Relaxed structures from a DFT study of Ge on Al's site at the 1/2⟨110⟩ edge dislocation in Al (Fm-3m)

They can include metastable forms and reference structures, such as a clean host or a free molecule. Learned potentials proposed many of the starting structures, and made any amorphous part.

The defect in the dipole's cell (Al743Ge), relaxed in PBEsol with the first 502 atoms held:
744
Lattice="44.2214 0 0 0.0733 27.8419 2.4589 0 0 9.8355" pbc="T T T"
Al 5.705 1.381 0.748
Al 17.616 1.38 0.744
Al 8.663 1.494 0.717
Al 11.652 1.538 0.703
Al 14.649 1.497 0.713
Al 26.454 0.918 0.82
Al 23.516 1.069 0.798
Al 2.763 1.239 0.775
Al 20.571 1.227 0.774
Al 23.913 7.932 0.781
Al 21.132 8.079 0.795
Al 18.395 8.247 0.841
Al 4.997 8.258 0.827
Al 7.69 8.405 0.917
Al 15.707 8.394 0.939
Al 10.361 8.413 1.019
Al 13.035 8.398 1.031
Al 7.086 3.719 1.524
Al 16.238 3.718 1.517
Al 10.112 3.793 1.476
Al 13.195 3.79 1.47
Al 25.085 3.265 1.61
Al 22.164 3.411 1.589
Al 4.118 3.578 1.564
Al 19.221 3.568 1.561
Al 25.406 10.202 1.598
Al 22.637 10.352 1.61
Al 3.505 10.539 1.625
Al 19.889 10.521 1.634
Al 28.343 17.11 1.567
Al 25.61 17.272 1.602
Al 22.864 17.443 1.628
Al 0.529 17.454 1.637
Al 3.306 17.599 1.646
Al 20.097 17.596 1.641
Al 6.101 17.719 1.649
Al 17.312 17.719 1.646
Al 8.904 17.8 1.65
Al 11.71 17.828 1.65
Al 14.514 17.8 1.649
Al 6.241 10.697 1.658
Al 17.155 10.689 1.668
Al 8.977 10.79 1.696
Al 11.7 10.8 1.716
Al 14.421 10.78 1.704
Al 11.655 6.036 2.095
Al 8.524 6.027 2.199
Al 14.783 6.018 2.173
Al 32.456 19.421 2.204
Al 35.13 19.397 2.23
Al 5.454 5.922 2.335
Al 17.883 5.912 2.322
Al 29.784 19.413 2.287
Al 37.802 19.424 2.337
Al 23.745 5.62 2.411
Al 20.845 5.761 2.386
Al 24.095 12.63 2.425
Al 21.346 12.799 2.448
Al 27.1 19.546 2.389
Al 40.5 19.578 2.42
Al 24.37 19.717 2.442
Al 1.468 26.739 2.443
Al 22.008 26.727 2.445
Al 4.394 26.88 2.424
Al 19.069 26.879 2.423
Al 7.321 27.003 2.404
Al 16.133 27.007 2.401
Al 4.802 12.976 2.467
Al 18.598 12.964 2.473
Al 7.563 13.094 2.491
Al 10.326 13.146 2.512
Al 13.083 13.143 2.515
Al 15.841 13.085 2.497
Al 43.249 19.729 2.456
Al 1.818 19.867 2.466
Al 21.592 19.866 2.459
Al 4.633 19.992 2.464
Al 18.784 19.995 2.46
Al 7.463 20.091 2.46
Al 10.297 20.148 2.455
Al 13.13 20.15 2.454
Al 15.961 20.096 2.456
Al 27.911 26.417 2.5
Al 24.955 26.569 2.469
Al 22.045 1.147 3.245
Al 4.233 1.311 3.221
Al 19.095 1.305 3.219
Al 7.181 1.444 3.191
Al 16.135 1.446 3.186
Al 10.153 1.526 3.166
Al 13.155 1.528 3.164
Al 22.517 8.003 3.244
Al 25.527 14.91 3.235
Al 24.986 0.992 3.268
Al 19.757 8.16 3.271
Al 6.349 8.34 3.325
Al 17.047 8.333 3.343
Al 22.78 15.08 3.26
Al 20.027 15.244 3.281
Al 3.373 15.255 3.282
Al 6.145 15.385 3.292
Al 17.263 15.379 3.293
Al 8.927 15.467 3.3
Al 11.709 15.494 3.305
Al 14.488 15.464 3.302
Al 26.151 21.96 3.344
Al 41.551 21.98 3.324
Al 0.233 22.114 3.297
Al 23.22 22.108 3.301
Al 3.112 22.243 3.283
Al 20.329 22.245 3.282
Al 5.983 22.359 3.272
Al 8.851 22.444 3.263
Al 14.583 22.448 3.261
Al 17.453 22.364 3.269
Al 11.717 22.477 3.258
Al 9.027 8.428 3.433
Al 38.572 21.845 3.403
Al 11.697 8.394 3.499
Al 14.37 8.41 3.452
Al 29.195 21.825 3.464
Al 32.335 21.783 3.596
Al 35.453 21.777 3.557
Al 11.652 3.796 3.923
Al 20.697 3.488 4.035
Al 17.735 3.647 4
Al 5.596 3.651 4.005
Al 8.59 3.769 3.958
Al 14.726 3.768 3.95
Al 29.711 17.058 4.007
Al 26.977 17.185 4.044
Al 23.627 3.337 4.059
Al 24.019 10.274 4.062
Al 21.261 10.434 4.079
Al 4.874 10.62 4.099
Al 18.521 10.609 4.109
Al 15.787 10.747 4.146
Al 7.609 10.757 4.136
Al 24.239 17.359 4.075
Al 43.371 17.377 4.088
Al 1.915 17.529 4.102
Al 21.483 17.522 4.095
Al 4.702 17.663 4.107
Al 18.706 17.662 4.103
Al 7.502 17.765 4.108
Al 10.307 17.821 4.109
Al 13.113 17.821 4.108
Al 15.914 17.766 4.107
Al 39.931 24.183 4.148
Al 24.828 24.307 4.126
Al 42.873 24.327 4.119
Al 1.567 24.467 4.101
Al 21.895 24.46 4.102
Al 4.472 24.598 4.084
Al 18.979 24.6 4.082
Al 7.372 24.71 4.068
Al 16.072 24.715 4.065
Al 10.271 24.779 4.057
Al 13.17 24.782 4.056
Al 10.341 10.801 4.169
Al 13.059 10.794 4.173
Al 30.812 24.04 4.214
Al 33.891 24.019 4.233
Al 27.795 24.149 4.164
Al 36.945 24.056 4.194
Al 10.096 6.039 4.586
Al 13.213 6.032 4.57
Al 6.968 5.985 4.738
Al 16.353 5.978 4.715
Al 31.12 19.407 4.694
Al 33.794 19.418 4.661
Al 36.464 19.389 4.739
Al 19.376 5.836 4.822
Al 3.973 5.853 4.828
Al 28.445 19.463 4.802
Al 39.144 19.496 4.844
Al 11.724 27.094 4.846
Al 25.187 5.554 4.878
Al 22.299 5.689 4.859
Al 25.473 12.552 4.875
Al 22.72 12.714 4.894
Al 3.424 12.899 4.914
Al 19.973 12.884 4.919
Al 6.181 13.042 4.938
Al 17.221 13.032 4.944
Al 25.742 19.634 4.881
Al 41.868 19.656 4.902
Al 0.419 19.799 4.922
Al 22.986 19.793 4.912
Al 3.223 19.931 4.925
Al 20.191 19.933 4.919
Al 6.047 20.046 4.921
Al 17.374 20.05 4.917
Al 8.88 20.126 4.916
Al 14.546 20.129 4.914
Al 11.713 20.156 4.913
Al 26.432 26.49 4.943
Al 23.481 26.648 4.915
Al 44.226 26.667 4.911
Al 2.931 26.811 4.892
Al 20.538 26.804 4.893
Al 5.857 26.946 4.872
Al 17.601 26.947 4.871
Al 8.787 27.05 4.854
Al 14.664 27.054 4.852
Al 8.945 13.128 4.961
Al 14.462 13.121 4.967
Al 11.705 13.151 4.976
Al 29.393 26.355 4.975
Al 8.663 1.494 5.635
Al 11.652 1.538 5.621
Al 14.649 1.497 5.631
Al 26.454 0.919 5.738
Al 23.516 1.069 5.716
Al 2.763 1.239 5.692
Al 20.571 1.227 5.692
Al 5.705 1.381 5.666
Al 17.616 1.38 5.662
Al 23.913 7.932 5.698
Al 21.132 8.079 5.712
Al 4.997 8.258 5.745
Al 26.903 14.833 5.681
Al 24.154 14.994 5.707
Al 1.99 15.178 5.734
Al 21.405 15.164 5.73
Al 4.758 15.325 5.746
Al 18.647 15.317 5.747
Al 1.674 22.179 5.749
Al 21.772 22.178 5.749
Al 4.548 22.304 5.736
Al 18.89 22.308 5.734
Al 7.418 22.407 5.726
Al 16.018 22.412 5.723
Al 10.284 22.468 5.719
Al 13.15 22.47 5.718
Al 18.395 8.247 5.759
Al 7.69 8.405 5.835
Al 7.536 15.433 5.756
Al 15.876 15.428 5.757
Al 10.318 15.488 5.762
Al 13.099 15.486 5.763
Al 27.652 21.885 5.85
Al 40.076 21.911 5.812
Al 24.678 22.036 5.776
Al 43.008 22.048 5.767
Al 10.361 8.413 5.937
Al 13.035 8.397 5.948
Al 15.707 8.394 5.856
Al 37.025 21.797 5.938
Al 30.769 21.792 6.005
Al 33.892 21.778 6.059
Al 7.086 3.719 6.442
Al 16.238 3.718 6.435
Al 10.112 3.792 6.393
Al 13.195 3.789 6.388
Al 25.085 3.265 6.528
Al 22.164 3.411 6.507
Al 4.118 3.578 6.481
Al 19.221 3.568 6.479
Al 25.406 10.202 6.516
Al 22.637 10.352 6.528
Al 3.505 10.539 6.543
Al 28.343 17.11 6.485
Al 25.61 17.272 6.52
Al 22.864 17.443 6.545
Al 20.435 24.532 6.55
Al 5.922 24.658 6.534
Al 17.525 24.662 6.532
Al 8.822 24.752 6.52
Al 11.72 24.79 6.514
Al 14.621 24.756 6.518
Al 19.889 10.521 6.552
Al 6.241 10.697 6.576
Al 17.155 10.689 6.586
Al 8.977 10.79 6.614
Al 11.7 10.8 6.634
Al 14.421 10.78 6.622
Al 0.529 17.454 6.555
Al 3.306 17.599 6.564
Al 20.097 17.596 6.559
Al 6.101 17.719 6.567
Al 17.312 17.719 6.564
Al 8.904 17.8 6.567
Al 11.71 17.828 6.567
Al 14.514 17.8 6.566
Al 29.296 24.082 6.648
Al 38.444 24.113 6.628
Al 26.307 24.227 6.601
Al 41.407 24.255 6.591
Al 0.112 24.398 6.568
Al 23.359 24.385 6.572
Al 3.02 24.534 6.551
Al 32.348 24.023 6.691
Al 35.428 24.026 6.677
Al 11.655 6.036 7.013
Al 8.525 6.027 7.116
Al 14.782 6.018 7.09
Al 32.456 19.421 7.122
Al 35.13 19.397 7.148
Al 17.883 5.912 7.24
Al 29.784 19.413 7.205
Al 23.745 5.62 7.328
Al 20.845 5.761 7.304
Al 5.454 5.922 7.253
Al 24.095 12.63 7.343
Al 37.801 19.424 7.254
Al 27.1 19.546 7.307
Al 40.499 19.578 7.338
Al 4.394 26.88 7.342
Al 19.069 26.879 7.341
Al 7.321 27.003 7.321
Al 16.133 27.007 7.319
Al 10.255 27.081 7.307
Al 13.195 27.084 7.307
Al 21.346 12.799 7.365
Al 4.802 12.976 7.385
Al 18.598 12.964 7.391
Al 7.563 13.094 7.408
Al 10.326 13.146 7.43
Al 13.083 13.143 7.433
Al 15.841 13.085 7.415
Al 24.37 19.717 7.36
Al 43.249 19.729 7.374
Al 1.818 19.867 7.383
Al 21.592 19.866 7.376
Al 4.633 19.992 7.382
Al 18.784 19.995 7.377
Al 7.463 20.091 7.377
Al 10.297 20.148 7.373
Al 13.13 20.15 7.372
Al 15.961 20.096 7.374
Al 27.911 26.417 7.418
Al 24.955 26.569 7.387
Al 1.468 26.739 7.361
Al 22.008 26.727 7.363
Al 4.233 1.311 8.139
Al 19.095 1.305 8.136
Al 7.181 1.444 8.108
Al 16.135 1.446 8.104
Al 10.153 1.526 8.083
Al 13.154 1.528 8.081
Al 24.986 0.992 8.185
Al 22.045 1.147 8.163
Al 22.518 8.003 8.161
Al 19.757 8.159 8.188
Al 6.349 8.34 8.242
Al 25.527 14.91 8.153
Al 22.78 15.08 8.178
Al 20.027 15.244 8.198
Al 3.373 15.255 8.199
Al 6.145 15.385 8.21
Al 17.263 15.379 8.211
Al 8.927 15.467 8.218
Al 11.709 15.494 8.223
Al 14.488 15.464 8.22
Al 41.551 21.98 8.242
Al 0.233 22.114 8.215
Al 23.22 22.108 8.219
Al 3.112 22.243 8.201
Al 20.329 22.245 8.2
Al 5.983 22.359 8.19
Al 8.851 22.444 8.18
Al 14.583 22.448 8.178
Al 17.453 22.364 8.187
Al 11.717 22.477 8.176
Al 17.047 8.334 8.26
Al 38.571 21.845 8.321
Al 26.151 21.96 8.262
Al 9.026 8.428 8.35
Al 11.697 8.394 8.416
Al 14.37 8.41 8.369
Al 29.195 21.825 8.382
Al 32.335 21.783 8.514
Al 35.454 21.777 8.475
Al 11.652 3.796 8.841
Al 17.735 3.647 8.917
Al 5.597 3.651 8.922
Al 8.59 3.769 8.875
Al 14.726 3.768 8.867
Al 29.711 17.058 8.924
Al 23.627 3.337 8.976
Al 20.697 3.488 8.953
Al 24.019 10.274 8.979
Al 21.261 10.434 8.996
Al 4.874 10.62 9.017
Al 18.522 10.609 9.026
Al 26.977 17.185 8.961
Al 24.239 17.359 8.993
Al 43.371 17.377 9.005
Al 1.915 17.529 9.019
Al 21.483 17.522 9.012
Al 4.702 17.663 9.024
Al 18.706 17.662 9.021
Al 7.502 17.765 9.025
Al 10.307 17.821 9.026
Al 13.113 17.821 9.025
Al 15.914 17.766 9.024
Al 24.828 24.307 9.044
Al 42.874 24.327 9.037
Al 1.567 24.467 9.018
Al 21.895 24.46 9.019
Al 4.472 24.598 9.001
Al 18.979 24.6 8.999
Al 7.372 24.71 8.985
Al 16.072 24.715 8.983
Al 10.271 24.779 8.975
Al 13.17 24.782 8.974
Al 15.787 10.747 9.063
Al 7.609 10.757 9.053
Al 10.341 10.801 9.086
Al 13.059 10.794 9.09
Al 30.812 24.04 9.132
Al 27.795 24.149 9.081
Al 36.945 24.057 9.111
Al 39.931 24.182 9.066
Al 33.891 24.019 9.151
Al 10.095 6.039 9.503
Al 13.213 6.032 9.488
Al 16.352 5.978 9.631
Al 31.12 19.407 9.612
Al 33.794 19.418 9.578
Al 19.376 5.836 9.739
Al 3.973 5.853 9.745
Al 6.968 5.985 9.654
Al 36.464 19.389 9.656
Al 28.445 19.463 9.719
Al 25.187 5.554 9.795
Al 22.299 5.689 9.777
Al 25.473 12.552 9.792
Al 22.72 12.714 9.812
Al 3.424 12.899 9.832
Al 19.973 12.884 9.837
Al 39.145 19.496 9.761
Al 25.742 19.634 9.798
Al 41.868 19.656 9.819
Al 0.419 19.799 9.839
Al 22.986 19.793 9.829
Al 3.223 19.932 9.842
Al 20.191 19.933 9.836
Al 6.047 20.046 9.838
Al 17.374 20.05 9.834
Al 8.88 20.126 9.833
Al 14.546 20.129 9.831
Al 11.713 20.156 9.83
Al 23.481 26.648 9.833
Al 44.226 26.667 9.828
Al 2.931 26.811 9.81
Al 20.538 26.804 9.81
Al 5.857 26.946 9.79
Al 17.601 26.948 9.788
Al 8.787 27.05 9.771
Al 11.724 27.094 9.764
Al 14.664 27.054 9.77
Al 6.181 13.042 9.855
Al 17.221 13.032 9.861
Al 8.945 13.128 9.878
Al 14.462 13.122 9.884
Al 11.705 13.151 9.893
Al 29.393 26.355 9.893
Al 26.432 26.49 9.86
Al 26.903 14.833 10.599
Al 24.154 14.994 10.624
Al 21.405 15.164 10.648
Al 7.418 22.407 10.643
Al 16.018 22.412 10.64
Al 10.284 22.468 10.636
Al 13.15 22.47 10.635
Al 1.99 15.178 10.651
Al 4.758 15.325 10.664
Al 18.647 15.317 10.664
Al 7.536 15.433 10.673
Al 15.876 15.428 10.674
Al 10.318 15.488 10.68
Al 13.099 15.486 10.681
Al 40.076 21.911 10.729
Al 24.677 22.036 10.693
Al 43.008 22.048 10.684
Al 1.674 22.179 10.666
Al 21.772 22.178 10.667
Al 4.548 22.304 10.654
Al 18.89 22.308 10.651
Al 27.652 21.885 10.767
Al 30.769 21.792 10.922
Al 37.025 21.797 10.855
Al 33.892 21.778 10.976
Al 17.525 24.662 11.449
Al 8.822 24.751 11.437
Al 11.72 24.79 11.431
Al 14.621 24.756 11.435
Al 38.444 24.113 11.545
Al 26.307 24.227 11.519
Al 41.407 24.255 11.508
Al 0.112 24.398 11.485
Al 23.359 24.385 11.489
Al 3.02 24.534 11.468
Al 20.435 24.532 11.468
Al 5.922 24.658 11.452
Al 32.348 24.023 11.608
Al 35.428 24.026 11.594
Al 29.296 24.082 11.565
Al 10.255 27.081 12.225
Al 13.195 27.084 12.224
Al 35.269 0.738 0.85
Al 29.39 0.794 0.841
Al 38.202 0.823 0.834
Al 41.13 0.951 0.813
Al 44.055 1.093 0.795
Al 29.547 7.711 0.784
Al 32.376 7.661 0.786
Al 35.207 7.672 0.773
Al 38.055 7.737 0.767
Al 26.723 7.806 0.781
Al 40.88 7.837 0.775
Al 43.691 7.965 0.774
Al 2.255 8.105 0.787
Al 32.329 0.725 0.851
Al 31.076 17.03 1.532
Al 33.796 17.015 1.523
Al 36.521 17.033 1.547
Al 33.796 3.022 1.644
Al 27.994 3.139 1.628
Al 30.897 3.05 1.641
Al 36.697 3.068 1.638
Al 39.599 3.168 1.621
Al 42.501 3.297 1.605
Al 1.188 3.435 1.587
Al 30.994 10.008 1.592
Al 33.803 9.984 1.591
Al 36.603 10.038 1.58
Al 28.194 10.084 1.593
Al 39.401 10.107 1.592
Al 42.198 10.233 1.595
Al 0.751 10.381 1.604
Al 39.257 17.137 1.585
Al 41.995 17.297 1.618
Al 32.359 5.34 2.439
Al 35.22 5.337 2.436
Al 29.496 5.393 2.436
Al 38.104 5.41 2.429
Al 26.624 5.493 2.425
Al 40.971 5.526 2.418
Al 43.843 5.652 2.408
Al 2.513 5.785 2.388
Al 32.406 12.325 2.394
Al 35.186 12.338 2.394
Al 29.627 12.377 2.399
Al 37.968 12.401 2.401
Al 26.855 12.482 2.409
Al 40.745 12.508 2.412
Al 43.511 12.658 2.426
Al 2.047 12.819 2.445
Al 30.881 26.308 2.529
Al 33.88 26.277 2.536
Al 36.865 26.332 2.519
Al 39.82 26.45 2.488
Al 42.76 26.594 2.462
Al 1.297 1.166 3.244
Al 30.961 7.68 3.244
Al 33.781 7.659 3.245
Ge 36.63 7.692 3.241
Al 28.133 7.753 3.241
Al 39.478 7.784 3.235
Al 25.316 7.866 3.239
Al 42.288 7.9 3.233
Al 0.867 8.034 3.237
Al 31.04 14.687 3.188
Al 33.796 14.666 3.181
Al 36.557 14.701 3.198
Al 28.28 14.768 3.21
Al 39.321 14.79 3.222
Al 42.076 14.936 3.246
Al 33.799 0.721 3.312
Al 30.86 0.752 3.308
Al 36.737 0.772 3.303
Al 27.923 0.851 3.29
Al 39.666 0.884 3.285
Al 42.591 1.022 3.263
Al 3.632 8.179 3.26
Al 0.611 15.098 3.267
Al 2.65 3.506 4.036
Al 35.195 10.01 4.049
Al 32.437 17.02 3.982
Al 35.156 17.017 3.991
Al 37.89 17.073 4.026
Al 32.35 3.031 4.103
Al 35.247 3.036 4.102
Al 29.446 3.089 4.094
Al 38.147 3.113 4.09
Al 26.541 3.199 4.078
Al 41.046 3.234 4.072
Al 43.953 3.366 4.055
Al 29.591 10.04 4.051
Al 32.391 9.992 4.05
Al 26.798 10.139 4.054
Al 38.012 10.076 4.051
Al 40.808 10.17 4.052
Al 43.589 10.306 4.057
Al 2.131 10.458 4.072
Al 40.624 17.217 4.062
Al 33.802 5.342 4.898
Al 28.062 5.438 4.89
Al 30.931 5.361 4.897
Al 36.663 5.364 4.905
Al 39.525 5.473 4.883
Al 42.402 5.589 4.872
Al 1.063 5.718 4.858
Al 31.015 12.346 4.854
Al 33.794 12.325 4.853
Al 28.239 12.423 4.863
Al 36.577 12.363 4.856
Al 39.359 12.448 4.866
Al 42.13 12.581 4.877
Al 0.669 12.738 4.894
Al 41.292 26.521 4.933
Al 32.378 26.281 4.995
Al 35.377 26.294 4.99
Al 38.345 26.384 4.963
Al 32.418 14.671 5.641
Al 35.175 14.675 5.647
Al 41.128 0.952 5.732
Al 44.054 1.094 5.712
Al 29.547 7.71 5.702
Al 32.376 7.664 5.704
Al 35.207 7.669 5.715
Al 38.053 7.734 5.708
Al 26.723 7.806 5.698
Al 40.879 7.84 5.692
Al 43.69 7.965 5.692
Al 2.255 8.104 5.704
Al 29.66 14.72 5.658
Al 37.939 14.735 5.67
Al 40.7 14.861 5.693
Al 43.454 15.018 5.716
Al 32.33 0.726 5.77
Al 35.269 0.739 5.769
Al 29.39 0.795 5.759
Al 38.202 0.825 5.754
Al 31.077 17.031 6.45
Al 33.796 17.016 6.442
Al 27.995 3.139 6.546
Al 39.596 3.173 6.539
Al 42.498 3.299 6.521
Al 1.188 3.435 6.505
Al 30.99 10.01 6.51
Al 33.794 9.989 6.508
Al 36.602 10.021 6.497
Al 28.193 10.084 6.511
Al 39.409 10.112 6.509
Al 42.201 10.236 6.513
Al 0.752 10.38 6.522
Al 36.521 17.032 6.466
Al 39.257 17.138 6.504
Al 41.995 17.297 6.536
Al 33.799 3.027 6.562
Al 30.899 3.052 6.558
Al 36.697 3.07 6.559
Al 26.625 5.493 7.343
Al 40.967 5.527 7.336
Al 43.843 5.652 7.324
Al 2.512 5.785 7.306
Al 32.405 12.328 7.312
Al 35.186 12.333 7.31
Al 29.627 12.378 7.318
Al 37.968 12.395 7.318
Al 26.855 12.482 7.327
Al 40.745 12.509 7.33
Al 43.511 12.658 7.344
Al 32.364 5.342 7.357
Al 29.496 5.393 7.353
Al 35.23 5.35 7.364
Al 38.097 5.419 7.355
Al 2.047 12.819 7.362
Al 30.88 26.308 7.447
Al 36.865 26.332 7.438
Al 39.82 26.451 7.407
Al 42.761 26.594 7.38
Al 33.88 26.277 7.454
Al 31.04 14.687 8.107
Al 33.796 14.665 8.1
Al 36.557 14.697 8.115
Al 28.28 14.769 8.128
Al 39.32 14.79 8.14
Al 33.8 0.722 8.229
Al 30.859 0.752 8.224
Al 36.736 0.773 8.221
Al 27.922 0.851 8.208
Al 39.665 0.886 8.201
Al 42.592 1.022 8.18
Al 1.298 1.166 8.162
Al 30.962 7.68 8.162
Al 33.793 7.66 8.162
Al 36.631 7.697 8.159
Al 28.135 7.753 8.159
Al 39.466 7.782 8.154
Al 25.316 7.866 8.156
Al 42.287 7.9 8.15
Al 0.866 8.034 8.155
Al 3.632 8.179 8.178
Al 42.077 14.936 8.164
Al 0.611 15.098 8.184
Al 32.438 17.019 8.901
Al 35.156 17.015 8.909
Al 37.89 17.072 8.943
Al 32.348 3.029 9.02
Al 35.248 3.041 9.022
Al 29.447 3.088 9.011
Al 38.146 3.117 9.009
Al 26.541 3.199 8.996
Al 41.048 3.232 8.989
Al 43.953 3.365 8.972
Al 2.65 3.506 8.954
Al 29.592 10.04 8.969
Al 32.395 9.991 8.969
Al 35.2 10 8.96
Al 26.798 10.138 8.972
Al 38.004 10.063 8.96
Al 40.804 10.168 8.97
Al 43.589 10.305 8.975
Al 2.131 10.458 8.99
Al 40.624 17.215 8.98
Al 33.793 5.337 9.817
Al 28.061 5.438 9.808
Al 30.928 5.359 9.814
Al 36.663 5.382 9.822
Al 39.536 5.468 9.802
Al 42.407 5.587 9.789
Al 1.064 5.718 9.776
Al 31.017 12.344 9.774
Al 33.796 12.321 9.77
Al 28.24 12.423 9.78
Al 36.577 12.358 9.771
Al 39.357 12.445 9.784
Al 42.129 12.579 9.796
Al 0.668 12.738 9.811
Al 32.378 26.283 9.913
Al 35.377 26.295 9.908
Al 38.345 26.386 9.881
Al 41.292 26.522 9.851
Al 29.66 14.72 10.575
Al 32.419 14.67 10.558
Al 35.175 14.673 10.563
Al 37.939 14.735 10.586
Al 40.699 14.859 10.611
Al 43.454 15.017 10.633
